Relaxed point defects in Ba4NaSb3 (Pnma)

Each is one defect in a periodic cell, named by the atoms that it adds and removes. Nearby atoms may have rearranged, and its site needn't be the most stable one. Unless it was free, the lattice is the bulk crystal's, which may come from another functional.

Na in place of one Ba atom (Ba31Na9Sb24, charge -1), relaxed in r2SCAN+rVV10:
64
Lattice="0 -10.6024 -8.8575 0 10.6024 -8.8575 13.6418 0 -8.8575" pbc="T T T"
Ba 12.863 -0.247 -23.965
Sb 9.133 -0.041 -22.776
Sb 13.587 2.618 -22.499
Ba 10.781 2.623 -20.727
Ba 10.547 -2.65 -20.609
Ba 7.638 0.251 -19.646
Sb 11.333 -5.35 -18.316
Na 13.523 -2.361 -18.294
Sb 11.195 0.067 -18.294
Sb 11.355 5.274 -18.305
Sb 6.957 -2.686 -18.206
Na 13.491 7.986 -18.205
Sb 6.704 2.658 -17.273
Sb 2.323 -0.051 -17.104
Ba 9.748 -2.706 -16.347
Ba 9.726 7.937 -16.338
Ba 9.932 -7.945 -16.196
Ba 9.955 2.704 -16.179
Ba 5.963 -5.056 -15.818
Ba 6.146 -0.282 -15.824
Ba 5.95 5.55 -15.804
Ba 12.91 -5.087 -15.211
Ba 12.772 -0.235 -15.181
Ba 12.917 5.613 -15.188
Ba 3.152 2.572 -14.775
Ba 2.937 -2.575 -14.644
Sb 9.115 -5.271 -13.913
Sb 9.232 -0.041 -13.902
Sb 9.103 5.357 -13.906
Na 6.967 -7.953 -13.8
Na 6.973 2.596 -13.801
Sb 13.518 2.681 -13.722
Na 6.689 -2.666 -12.779
Na 6.67 7.924 -12.788
Sb 4.51 -5.346 -12.664
Sb 0.201 -2.542 -12.738
Sb 4.742 0.04 -12.729
Sb 4.464 5.257 -12.658
Ba 10.74 2.675 -11.879
Ba 10.54 -2.678 -11.754
Ba 0.806 -5.51 -11.328
Na 0.45 0.251 -11.285
Ba 0.851 5.04 -11.338
Ba 7.613 -5.554 -10.787
Ba 7.712 0.238 -10.763
Ba 7.548 4.997 -10.82
Ba 3.607 -2.517 -10.472
Ba 3.687 7.954 -10.391
Ba 3.909 -7.947 -10.251
Ba 3.809 2.477 -10.329
Sb 11.352 0.045 -9.447
Sb 6.901 -2.653 -9.31
Na 0.105 2.567 -8.466
Sb 6.64 2.627 -8.422
Na 0.191 -8.002 -8.312
Sb 2.181 -0.028 -8.325
Sb 2.363 -5.29 -8.235
Sb 2.336 5.364 -8.212
Ba 6.028 -0.271 -6.926
Ba 3.109 2.643 -5.996
Ba 2.893 -2.608 -5.861
Sb 0.138 -2.653 -3.98
Sb 4.499 0.041 -3.826
Ba 0.8 0.267 -2.505

Ba in place of one Sb atom (Ba33Na8Sb23, charge +1), relaxed in r2SCAN+rVV10:
64
Lattice="0 -10.6024 -8.8575 0 10.6024 -8.8575 13.6418 0 -8.8575" pbc="T T T"
Ba 12.839 -0.29 -24.08
Sb 13.427 2.71 -22.692
Sb 9.603 0.006 -22.599
Ba 10.718 2.775 -20.726
Ba 10.547 -2.701 -20.6
Ba 7.78 0.219 -19.611
Sb 11.179 -5.397 -18.329
Sb 11.243 0.041 -18.291
Sb 11.225 5.374 -18.31
Sb 6.843 -2.637 -18.161
Na 13.441 -2.598 -18.192
Na 13.444 7.987 -18.208
Sb 6.752 2.609 -17.333
Sb 2.317 0.004 -17.093
Ba 9.656 -2.658 -16.35
Ba 9.67 7.877 -16.361
Ba 9.915 -7.915 -16.165
Ba 9.981 2.661 -16.21
Ba 5.951 -5.047 -15.86
Ba 5.914 5.491 -15.836
Ba 5.922 -0.208 -15.719
Ba 12.823 -4.954 -15.271
Ba 12.858 5.566 -15.235
Ba 12.649 -0.326 -15.138
Ba 2.887 -2.561 -14.711
Ba 3.046 2.644 -14.748
Sb 9.062 -5.217 -13.894
Sb 9.041 -0.03 -13.919
Sb 9.048 5.365 -13.888
Sb 13.492 2.609 -13.807
Na 7.049 2.735 -13.82
Na 6.833 -7.732 -13.645
Na 6.735 -2.694 -12.865
Sb 0.183 -2.722 -12.784
Sb 4.473 5.389 -12.75
Sb 4.616 -5.494 -12.73
Na 6.556 7.761 -12.652
Sb 4.35 0.081 -12.434
Ba 10.687 2.61 -11.944
Ba 10.538 -2.628 -11.802
Ba 0.594 0.321 -11.393
Ba 0.54 -5.681 -11.284
Ba 0.652 4.996 -11.264
Ba 7.647 0.238 -10.779
Ba 7.655 -5.444 -10.675
Ba 3.498 -3.177 -10.702
Ba 7.668 5.001 -10.68
Ba 3.836 3.248 -10.377
Ba 3.599 8.05 -10.431
Ba 3.93 -8.036 -10.255
Sb 11.222 0.032 -9.463
Sb 6.601 -2.541 -9.151
Ba 4.079 -0.032 -8.979
Na 0.236 2.536 -8.368
Na 0.162 -7.992 -8.273
Sb 2.316 -5.455 -8.296
Sb 6.468 2.477 -8.314
Sb 2.292 5.544 -8.218
Ba 6.78 -0.342 -6.439
Ba 3.109 2.801 -5.951
Ba 2.864 -2.783 -5.869
Sb 4.469 0.016 -4.03
Sb 0.154 -2.662 -3.906
Ba 0.739 0.288 -2.482

Ba in place of one Sb atom (Ba33Na8Sb23, charge +3, atomic moments summing to 0.5 μB), loosely relaxed in r2SCAN+rVV10:
64
Lattice="0 -10.6024 -8.8575 0 10.6024 -8.8575 13.6418 0 -8.8575" pbc="T T T"
Ba 12.841 -0.297 -24.089
Sb 13.447 2.691 -22.688
Sb 9.611 0.028 -22.578
Ba 10.744 2.754 -20.726
Ba 10.554 -2.689 -20.618
Ba 7.795 0.246 -19.58
Sb 11.198 -5.364 -18.32
Na 13.387 -2.674 -18.252
Sb 11.228 5.355 -18.299
Sb 6.843 -2.619 -18.166
Sb 11.38 0.048 -18.246
Na 13.449 7.975 -18.231
Sb 6.7 2.612 -17.293
Sb 2.318 -0.012 -17.099
Ba 9.644 -2.664 -16.353
Ba 9.685 7.89 -16.381
Ba 9.94 2.689 -16.184
Ba 9.921 -7.911 -16.149
Ba 6.006 -5.053 -15.856
Ba 5.937 5.532 -15.857
Ba 5.9 -0.218 -15.7
Ba 12.82 -4.978 -15.24
Ba 12.841 5.577 -15.214
Ba 12.526 -0.346 -15.028
Ba 3.06 2.667 -14.805
Ba 2.893 -2.606 -14.733
Sb 9.066 -5.214 -13.884
Sb 9.012 -0.042 -13.915
Sb 13.489 2.589 -13.859
Sb 9.053 5.384 -13.888
Na 7.017 2.771 -13.822
Na 6.848 -7.755 -13.661
Sb 0.204 -2.729 -12.779
Na 6.756 -2.691 -12.829
Sb 4.518 5.397 -12.769
Sb 4.645 -5.488 -12.746
Na 6.576 7.782 -12.619
Sb 4.334 0.076 -12.402
Ba 10.7 2.626 -11.948
Ba 10.53 -2.638 -11.785
Ba 0.673 0.321 -11.426
Ba 0.535 -5.707 -11.302
Ba 0.636 4.986 -11.276
Ba 7.671 0.28 -10.771
Ba 7.649 -5.461 -10.67
Ba 3.497 -3.193 -10.728
Ba 7.678 5.019 -10.675
Ba 3.881 3.229 -10.427
Ba 3.593 8.04 -10.418
Ba 3.917 -8.046 -10.273
Sb 11.23 0.055 -9.477
Sb 6.614 -2.512 -9.201
Ba 4.059 -0.079 -8.948
Na 0.042 2.591 -8.39
Na 0.13 -7.987 -8.277
Sb 2.272 -5.362 -8.293
Sb 6.439 2.458 -8.285
Sb 2.273 5.48 -8.234
Ba 6.821 -0.369 -6.437
Ba 3.131 2.834 -5.963
Ba 2.88 -2.797 -5.818
Sb 4.471 0.014 -4.065
Sb 0.154 -2.67 -3.905
Ba 0.742 0.283 -2.492

Ba in place of one Sb atom (Ba33Na8Sb23, charge +5), relaxed in r2SCAN+rVV10:
64
Lattice="0 -10.6024 -8.8575 0 10.6024 -8.8575 13.6418 0 -8.8575" pbc="T T T"
Ba 12.895 -0.255 -24.228
Sb 9.222 0.015 -22.663
Sb 13.46 2.662 -22.719
Ba 10.741 2.559 -20.735
Ba 10.513 -2.561 -20.568
Ba 6.945 0.318 -20.062
Sb 11.318 -5.356 -18.397
Sb 7.061 -2.535 -18.368
Na 13.443 -2.913 -18.275
Sb 11.259 5.197 -18.306
Na 13.583 7.896 -18.202
Sb 12.243 -0.067 -17.741
Sb 6.698 2.584 -17.457
Na 13.497 2.842 -17.234
Sb 2.447 -0.035 -17.145
Ba 9.77 -2.559 -16.414
Ba 9.826 7.964 -16.325
Ba 10.014 -7.964 -16.249
Ba 9.854 2.595 -16.242
Ba 5.844 -0.246 -15.888
Ba 6.255 5.498 -15.914
Ba 6.303 -4.811 -15.798
Ba 12.736 -4.98 -15.255
Ba 12.76 5.509 -15.17
Ba 3.104 2.636 -14.845
Ba 2.876 -2.653 -14.717
Ba 11.84 -0.202 -14.238
Na 7.203 -7.707 -13.969
Sb 9.308 -5.219 -13.955
Sb 8.645 -0.04 -13.912
Sb 9.226 5.328 -13.916
Na 6.912 2.692 -13.754
Sb 0.064 -2.646 -12.93
Na 6.918 7.651 -12.875
Na 6.726 -2.486 -12.773
Sb 4.691 -5.249 -12.725
Sb 4.846 5.079 -12.71
Sb 4.306 0.073 -12.485
Ba 10.824 2.779 -11.908
Ba 10.442 -2.747 -11.62
Ba 0.872 0.267 -11.595
Ba 0.756 -5.553 -11.464
Ba 0.54 5.013 -11.387
Ba 7.734 -5.568 -10.85
Ba 7.529 0.38 -10.735
Ba 7.814 5.015 -10.682
Ba 3.835 -2.826 -10.512
Ba 3.748 7.834 -10.447
Ba 3.83 -7.766 -10.274
Ba 3.947 2.916 -10.342
Sb 11.358 0.078 -9.647
Sb 7.058 -2.635 -9.385
Na 0.08 -7.851 -8.411
Sb 2.193 5.371 -8.358
Sb 2.267 -5.163 -8.338
Sb 6.572 2.725 -8.256
Ba 6.385 -0.308 -6.876
Ba 1.45 -0.259 -6.694
Ba 3.407 3.121 -5.985
Ba 3.107 -3.35 -5.561
Sb 0.104 2.518 -4.99
Sb 4.101 -0.112 -4.344
Sb 0.183 -2.616 -4.082
Ba 0.918 0.236 -2.438

Ba in place of one Sb atom (Ba33Na8Sb23, charge -1), relaxed in r2SCAN+rVV10:
64
Lattice="0 -10.6024 -8.8575 0 10.6024 -8.8575 13.6418 0 -8.8575" pbc="T T T"
Ba 12.824 -0.264 -24.078
Sb 9.146 -0.013 -22.759
Sb 13.543 2.656 -22.579
Ba 10.743 2.665 -20.77
Ba 10.484 -2.695 -20.613
Ba 7.611 0.264 -19.647
Sb 11.329 0.036 -18.382
Sb 11.333 5.278 -18.37
Sb 11.298 -5.325 -18.311
Sb 7.004 -2.663 -18.178
Na 13.459 -2.563 -18.139
Na 13.479 7.857 -18.098
Sb 6.608 2.648 -17.254
Sb 2.347 -0.141 -17.015
Ba 9.79 -2.616 -16.289
Ba 9.87 2.637 -16.256
Ba 9.772 7.927 -16.299
Ba 9.93 -7.936 -16.177
Ba 6.063 -5.015 -15.762
Ba 5.983 -0.291 -15.793
Ba 5.955 5.574 -15.778
Ba 12.864 -5.037 -15.25
Ba 12.789 0.052 -15.249
Ba 12.768 5.26 -15.214
Ba 3.134 2.633 -14.858
Ba 2.846 -2.807 -14.683
Sb 9.117 -5.251 -13.89
Sb 9.133 0.001 -13.926
Sb 9.119 5.319 -13.928
Na 6.939 -7.922 -13.782
Na 7.026 2.62 -13.819
Sb 0.005 -2.806 -12.967
Na 6.662 -2.619 -12.756
Na 6.633 7.91 -12.752
Sb 4.509 -5.345 -12.661
Sb 4.522 0.016 -12.66
Sb 4.477 5.273 -12.644
Ba 10.911 2.704 -11.887
Ba 10.513 -2.581 -11.76
Ba 0.818 0.132 -11.494
Ba 0.835 5.187 -11.509
Ba 0.881 -5.511 -11.2
Ba 7.614 -5.562 -10.766
Ba 7.684 0.296 -10.761
Ba 7.645 4.996 -10.78
Ba 3.73 -2.634 -10.368
Ba 3.823 -7.956 -10.297
Ba 3.885 2.636 -10.28
Ba 3.744 7.925 -10.343
Sb 11.311 0.048 -9.45
Sb 6.972 -2.642 -9.305
Na 0.044 2.684 -8.705
Na 0.026 -7.974 -8.553
Sb 6.637 2.655 -8.357
Sb 2.259 0.009 -8.309
Sb 2.243 5.295 -8.288
Sb 2.356 -5.178 -8.171
Ba 6.087 -0.276 -6.889
Ba 3.146 2.632 -6.042
Ba 2.864 -2.495 -5.843
Ba 0.187 2.634 -4.489
Sb 0.002 -2.487 -4.156
Sb 4.5 0.022 -3.795
Ba 0.879 0.187 -2.337

Ba in place of one Sb atom (Ba33Na8Sb23, charge -3), relaxed in r2SCAN+rVV10:
64
Lattice="0 -10.6024 -8.8575 0 10.6024 -8.8575 13.6418 0 -8.8575" pbc="T T T"
Ba 12.854 -0.29 -24.08
Sb 9.157 0.017 -22.747
Sb 13.555 2.651 -22.618
Ba 10.757 2.658 -20.802
Ba 10.492 -2.671 -20.609
Ba 7.618 0.271 -19.633
Sb 11.319 0.071 -18.384
Sb 11.306 5.246 -18.381
Sb 11.309 -5.295 -18.31
Sb 7.009 -2.67 -18.184
Na 13.46 -2.555 -18.163
Na 13.433 7.845 -18.136
Sb 6.619 2.654 -17.231
Sb 2.387 -0.155 -16.997
Ba 9.775 -2.65 -16.287
Ba 9.739 7.957 -16.294
Ba 9.936 -7.948 -16.222
Ba 9.897 2.661 -16.236
Ba 5.986 -0.295 -15.774
Ba 5.976 5.583 -15.759
Ba 6.089 -5.004 -15.74
Ba 12.872 -5.032 -15.253
Ba 12.748 -0.059 -15.237
Ba 12.763 5.429 -15.184
Ba 3.151 2.641 -14.862
Ba 2.871 -2.804 -14.648
Sb 9.145 -5.267 -13.892
Sb 9.137 -0.036 -13.936
Sb 9.145 5.375 -13.926
Na 7.01 -7.918 -13.793
Na 7.051 2.631 -13.781
Sb 0.065 -2.734 -12.855
Na 6.681 -2.603 -12.756
Na 6.669 7.883 -12.768
Sb 4.527 -5.355 -12.642
Sb 4.505 0.03 -12.644
Sb 4.48 5.234 -12.632
Ba 10.505 -2.591 -11.767
Ba 10.84 2.663 -11.841
Ba 0.853 0.211 -11.451
Ba 0.843 5.137 -11.491
Ba 0.884 -5.522 -11.216
Ba 7.64 -5.558 -10.754
Ba 7.707 0.315 -10.786
Ba 7.699 4.973 -10.788
Ba 3.722 -2.623 -10.364
Ba 3.828 -7.963 -10.274
Ba 3.753 7.907 -10.334
Ba 3.908 2.649 -10.243
Sb 11.319 -0.004 -9.431
Sb 6.958 -2.624 -9.315
Na 0.05 -7.978 -8.554
Na 0.051 2.705 -8.602
Sb 2.271 0.002 -8.271
Sb 6.641 2.658 -8.326
Sb 2.259 5.318 -8.295
Sb 2.381 -5.179 -8.167
Ba 6.069 -0.282 -6.873
Ba 3.217 2.651 -6.03
Ba 2.883 -2.501 -5.82
Ba 0.213 2.598 -4.544
Sb 0.024 -2.539 -4.108
Sb 4.482 0 -3.777
Ba 0.9 0.171 -2.336

Ba in place of one Sb atom (Ba33Na8Sb23, charge +2, atomic moments summing to 0.3 μB), relaxed in r2SCAN+rVV10:
64
Lattice="0 -10.6024 -8.8575 0 10.6024 -8.8575 13.6418 0 -8.8575" pbc="T T T"
Ba 12.841 -0.303 -24.079
Sb 13.419 2.697 -22.708
Sb 9.596 0.011 -22.592
Ba 10.729 2.757 -20.725
Ba 10.54 -2.709 -20.624
Ba 7.778 0.236 -19.591
Sb 11.183 -5.38 -18.326
Na 13.399 -2.654 -18.256
Sb 11.288 0.011 -18.278
Sb 11.217 5.374 -18.307
Sb 6.847 -2.634 -18.175
Na 13.457 7.965 -18.224
Sb 6.726 2.611 -17.314
Sb 2.323 0.007 -17.095
Ba 9.671 7.883 -16.376
Ba 9.642 -2.646 -16.341
Ba 9.972 2.66 -16.189
Ba 9.931 -7.903 -16.146
Ba 5.982 -5.042 -15.858
Ba 5.927 5.503 -15.845
Ba 5.931 -0.224 -15.737
Ba 12.833 -4.977 -15.26
Ba 12.851 5.571 -15.223
Ba 12.659 -0.322 -15.135
Ba 3.048 2.658 -14.763
Ba 2.899 -2.579 -14.702
Sb 9.059 -5.221 -13.872
Sb 9.047 -0.038 -13.908
Sb 9.041 5.372 -13.886
Sb 13.476 2.603 -13.816
Na 7.046 2.725 -13.822
Na 6.83 -7.74 -13.653
Sb 0.19 -2.726 -12.781
Na 6.742 -2.686 -12.837
Sb 4.496 5.402 -12.768
Sb 4.636 -5.477 -12.742
Na 6.563 7.779 -12.635
Sb 4.351 0.081 -12.4
Ba 10.68 2.613 -11.945
Ba 10.544 -2.63 -11.82
Ba 0.606 0.334 -11.404
Ba 0.536 -5.696 -11.292
Ba 0.643 4.98 -11.257
Ba 7.649 0.256 -10.763
Ba 7.646 -5.452 -10.667
Ba 3.487 -3.198 -10.712
Ba 7.644 5.004 -10.689
Ba 3.861 3.268 -10.386
Ba 3.597 8.051 -10.419
Ba 3.919 -8.041 -10.274
Sb 11.229 0.035 -9.473
Sb 6.59 -2.529 -9.17
Ba 4.03 -0.037 -8.939
Na 0.252 2.571 -8.374
Na 0.161 -7.99 -8.28
Sb 2.284 -5.402 -8.29
Sb 6.453 2.472 -8.296
Sb 2.287 5.537 -8.207
Ba 6.785 -0.356 -6.45
Ba 3.109 2.808 -5.938
Ba 2.891 -2.783 -5.842
Sb 4.464 0.024 -4.054
Sb 0.161 -2.665 -3.924
Ba 0.728 0.288 -2.485

Ba in place of one Sb atom (Ba33Na8Sb23, charge +4, atomic moments summing to 0.2 μB), relaxed in r2SCAN+rVV10:
64
Lattice="0 -10.6024 -8.8575 0 10.6024 -8.8575 13.6418 0 -8.8575" pbc="T T T"
Ba 12.917 -0.257 -24.212
Sb 9.167 -0.002 -22.693
Sb 13.479 2.637 -22.679
Ba 10.743 2.523 -20.718
Ba 10.512 -2.54 -20.553
Ba 6.945 0.314 -20.06
Sb 11.32 -5.357 -18.394
Sb 7.063 -2.541 -18.371
Na 13.438 -2.903 -18.252
Sb 11.271 5.185 -18.31
Na 13.597 7.903 -18.205
Sb 12.121 -0.073 -17.773
Sb 6.706 2.593 -17.465
Sb 2.441 -0.031 -17.158
Na 13.518 2.82 -17.244
Ba 9.764 -2.568 -16.407
Ba 9.821 7.975 -16.317
Ba 10.026 -7.973 -16.243
Ba 9.858 2.593 -16.235
Ba 5.856 -0.238 -15.898
Ba 6.246 5.494 -15.906
Ba 6.29 -4.814 -15.792
Ba 12.745 -5.01 -15.239
Ba 12.764 5.524 -15.168
Ba 3.108 2.626 -14.846
Ba 2.888 -2.63 -14.702
Ba 11.873 -0.212 -14.263
Na 7.194 -7.727 -13.977
Sb 9.306 -5.24 -13.95
Sb 8.67 -0.05 -13.905
Sb 9.226 5.33 -13.92
Na 6.886 2.681 -13.742
Sb 0.072 -2.62 -12.901
Na 6.906 7.655 -12.887
Na 6.702 -2.48 -12.77
Sb 4.66 -5.234 -12.716
Sb 4.798 5.083 -12.702
Sb 4.373 0.072 -12.581
Ba 10.827 2.779 -11.908
Ba 10.459 -2.757 -11.622
Ba 0.767 -5.541 -11.461
Ba 0.957 0.266 -11.492
Ba 0.581 5.006 -11.374
Ba 7.721 -5.564 -10.862
Ba 7.547 0.367 -10.733
Ba 7.806 5.021 -10.7
Ba 3.824 -2.746 -10.462
Ba 3.745 7.843 -10.448
Ba 3.832 -7.782 -10.289
Ba 3.942 2.826 -10.297
Sb 11.364 0.078 -9.636
Sb 7.071 -2.64 -9.382
Na 0.115 -7.868 -8.41
Sb 2.267 -5.193 -8.341
Sb 6.623 2.746 -8.277
Sb 2.198 5.413 -8.341
Ba 6.256 -0.286 -6.924
Ba 1.464 -0.218 -6.804
Ba 3.393 3.104 -6.015
Ba 3.102 -3.301 -5.599
Sb 0.088 2.539 -4.989
Sb 4.084 -0.08 -4.279
Sb 0.187 -2.639 -4.078
Ba 0.914 0.229 -2.466

Ba in place of one Na atom (Ba33Na7Sb24, charge +1), relaxed in r2SCAN+rVV10:
64
Lattice="0 -10.6024 -8.8575 0 10.6024 -8.8575 13.6418 0 -8.8575" pbc="T T T"
Ba 12.717 -0.322 -23.985
Sb 9.13 -0.051 -22.765
Sb 13.504 2.652 -22.633
Ba 10.725 2.649 -20.741
Ba 10.496 -2.685 -20.586
Ba 7.642 0.257 -19.641
Sb 11.332 0.038 -18.35
Sb 11.332 5.27 -18.351
Sb 11.329 -5.358 -18.345
Sb 6.96 -2.658 -18.196
Na 13.486 -2.673 -18.236
Na 13.476 7.976 -18.243
Sb 6.724 2.654 -17.253
Sb 2.333 -0.036 -17.112
Ba 9.726 -2.623 -16.351
Ba 9.725 7.933 -16.346
Ba 9.83 -7.945 -16.161
Ba 9.98 2.653 -16.215
Ba 5.999 -5.012 -15.788
Ba 6.034 -0.265 -15.802
Ba 6.029 5.573 -15.801
Ba 12.824 -0.258 -15.217
Ba 12.83 5.566 -15.222
Ba 12.717 -4.973 -15.119
Ba 2.9 -2.612 -14.687
Ba 3.209 2.648 -14.747
Sb 9.128 -5.25 -13.91
Sb 9.132 -0.045 -13.92
Sb 9.125 5.342 -13.919
Na 6.939 -7.949 -13.779
Na 7.015 2.646 -13.83
Sb 13.538 2.655 -13.746
Sb 0.116 -2.637 -12.826
Na 6.663 -2.638 -12.771
Na 6.664 7.952 -12.767
Sb 4.522 -5.323 -12.659
Sb 4.515 0.051 -12.676
Sb 4.512 5.267 -12.668
Ba 10.739 2.656 -11.941
Ba 10.492 -2.61 -11.735
Ba 0.936 -5.52 -11.483
Ba 0.802 0.264 -11.344
Ba 0.808 5.038 -11.344
Ba 7.642 -5.552 -10.781
Ba 7.62 0.29 -10.784
Ba 7.608 5.02 -10.784
Ba 3.702 -2.613 -10.374
Ba 3.7 7.925 -10.375
Ba 3.981 -7.953 -10.271
Ba 3.884 2.647 -10.238
Sb 11.323 0.076 -9.483
Sb 6.961 -2.635 -9.337
Ba 0.058 -7.943 -8.428
Sb 6.624 2.653 -8.368
Na 0.171 2.651 -8.327
Sb 2.342 -5.262 -8.249
Sb 2.296 -0.061 -8.219
Sb 2.306 5.359 -8.22
Ba 6.002 -0.284 -6.929
Ba 3.16 2.652 -6.003
Ba 2.9 -2.673 -5.831
Sb 0.119 -2.659 -3.959
Sb 4.515 0.031 -3.801
Ba 0.928 0.231 -2.621

One Na vacancy (Ba64Na15Sb48, charge -1), relaxed in r2SCAN+rVV10:
127
Lattice="0 0 -17.7151 13.6418 10.6024 -8.8575 13.6418 -10.6024 -8.8575" pbc="T T T"
Ba 26.628 -0.078 -33.067
Sb 22.778 -0.017 -31.63
Na 20.291 -2.647 -30.477
Ba 21.27 0.287 -28.504
Ba 17.326 -2.643 -28.114
Ba 17.544 2.651 -27.956
Sb 24.969 0.037 -27.166
Sb 20.61 -2.636 -27.062
Sb 20.325 2.649 -26.092
Na 13.789 2.652 -26.058
Sb 15.946 -0.028 -25.95
Sb 15.946 5.323 -25.952
Sb 16.103 -5.155 -25.933
Ba 23.378 -2.647 -25.197
Ba 23.596 2.651 -25.037
Ba 19.642 -5.019 -24.66
Ba 19.65 -0.278 -24.651
Ba 19.655 5.577 -24.65
Ba 12.988 -5.221 -24.211
Ba 12.817 -0.261 -24.086
Ba 12.82 5.562 -24.085
Ba 26.482 -0.261 -24.027
Ba 16.732 -7.95 -23.72
Ba 16.773 2.653 -23.677
Ba 16.553 -2.618 -23.522
Ba 16.552 7.92 -23.522
Sb 9.14 -5.289 -22.773
Sb 9.137 -0.041 -22.769
Sb 22.763 -0.045 -22.778
Sb 9.14 5.334 -22.763
Na 20.61 2.647 -22.658
Sb 13.516 2.65 -22.609
Sb 13.605 -7.951 -22.372
Sb 13.72 -2.683 -21.752
Sb 13.72 7.987 -21.754
Na 20.287 -2.652 -21.616
Na 6.645 -2.648 -21.616
Sb 18.156 -5.336 -21.512
Sb 18.146 0.051 -21.511
Sb 18.144 5.258 -21.511
Ba 10.738 2.651 -20.752
Ba 10.749 -7.953 -20.723
Ba 10.496 -2.686 -20.639
Ba 10.495 7.987 -20.638
Ba 14.463 -5.515 -20.162
Ba 14.449 0.228 -20.246
Ba 14.446 5.075 -20.246
Ba 7.622 -5.587 -19.65
Ba 7.625 0.267 -19.642
Ba 21.283 0.252 -19.631
Ba 7.619 5.034 -19.642
Ba 3.682 -2.656 -19.255
Ba 17.344 -2.659 -19.224
Ba 3.886 2.649 -19.085
Ba 17.546 2.651 -19.103
Sb 24.85 -0.036 -18.363
Sb 11.327 -5.333 -18.31
Sb 11.333 0.04 -18.349
Sb 11.33 5.269 -18.348
Sb 6.965 -2.664 -18.203
Sb 20.595 -2.663 -18.175
Na 13.445 -2.649 -18.248
Na 13.443 7.951 -18.248
Sb 6.686 2.65 -17.252
Sb 20.342 2.651 -17.251
Na 13.834 -7.953 -17.176
Na 13.789 2.655 -17.222
Sb 2.465 -0.146 -17.073
Sb 15.949 -0.057 -17.092
Sb 15.953 5.348 -17.094
Sb 15.978 -5.261 -17.047
Ba 9.736 -2.65 -16.34
Ba 23.39 -2.624 -16.312
Ba 9.955 2.654 -16.192
Ba 23.629 2.651 -16.219
Ba 19.654 -5.037 -15.781
Ba 5.994 -0.28 -15.805
Ba 19.667 -0.272 -15.791
Ba 19.67 5.573 -15.788
Ba 12.844 -5.039 -15.172
Ba 12.842 -0.289 -15.211
Ba 12.845 5.594 -15.21
Ba 16.77 -7.952 -14.76
Ba 16.78 2.653 -14.823
Ba 16.552 -2.669 -14.652
Ba 16.549 7.97 -14.65
Sb 9.124 -5.261 -13.918
Sb 9.134 -0.037 -13.924
Sb 9.137 5.336 -13.921
Na 20.652 2.647 -13.821
Na 6.954 2.651 -13.817
Sb 13.509 2.652 -13.78
Sb 13.514 -7.951 -13.7
Sb 13.791 -2.685 -12.767
Na 6.644 -2.645 -12.757
Sb 13.79 7.991 -12.764
Sb 4.519 0.043 -12.653
Sb 18.149 0.062 -12.673
Sb 18.146 5.244 -12.672
Sb 18.159 -5.347 -12.643
Ba 10.705 -7.951 -11.891
Ba 10.728 2.652 -11.919
Ba 10.495 -2.617 -11.777
Ba 10.495 7.92 -11.773
Ba 14.448 0.276 -11.368
Ba 14.444 5.028 -11.368
Ba 0.823 0.215 -11.306
Ba 14.349 -5.625 -11.179
Ba 7.632 -5.551 -10.777
Ba 7.628 0.276 -10.785
Ba 7.62 5.027 -10.787
Ba 3.701 -2.643 -10.366
Ba 3.888 2.651 -10.255
Sb 11.208 -5.253 -9.507
Sb 11.321 0.072 -9.495
Sb 11.317 5.239 -9.492
Na 13.453 -2.589 -9.373
Na 13.453 7.892 -9.369
Sb 6.953 -2.634 -9.317
Sb 6.68 2.649 -8.392
Sb 2.33 -0.05 -8.187
Ba 9.746 -2.67 -7.45
Ba 9.942 2.651 -7.332
Ba 6.006 -0.263 -6.924
Na 6.983 2.648 -4.951
Sb 4.522 0.054 -3.783
Ba 0.707 0.327 -2.318
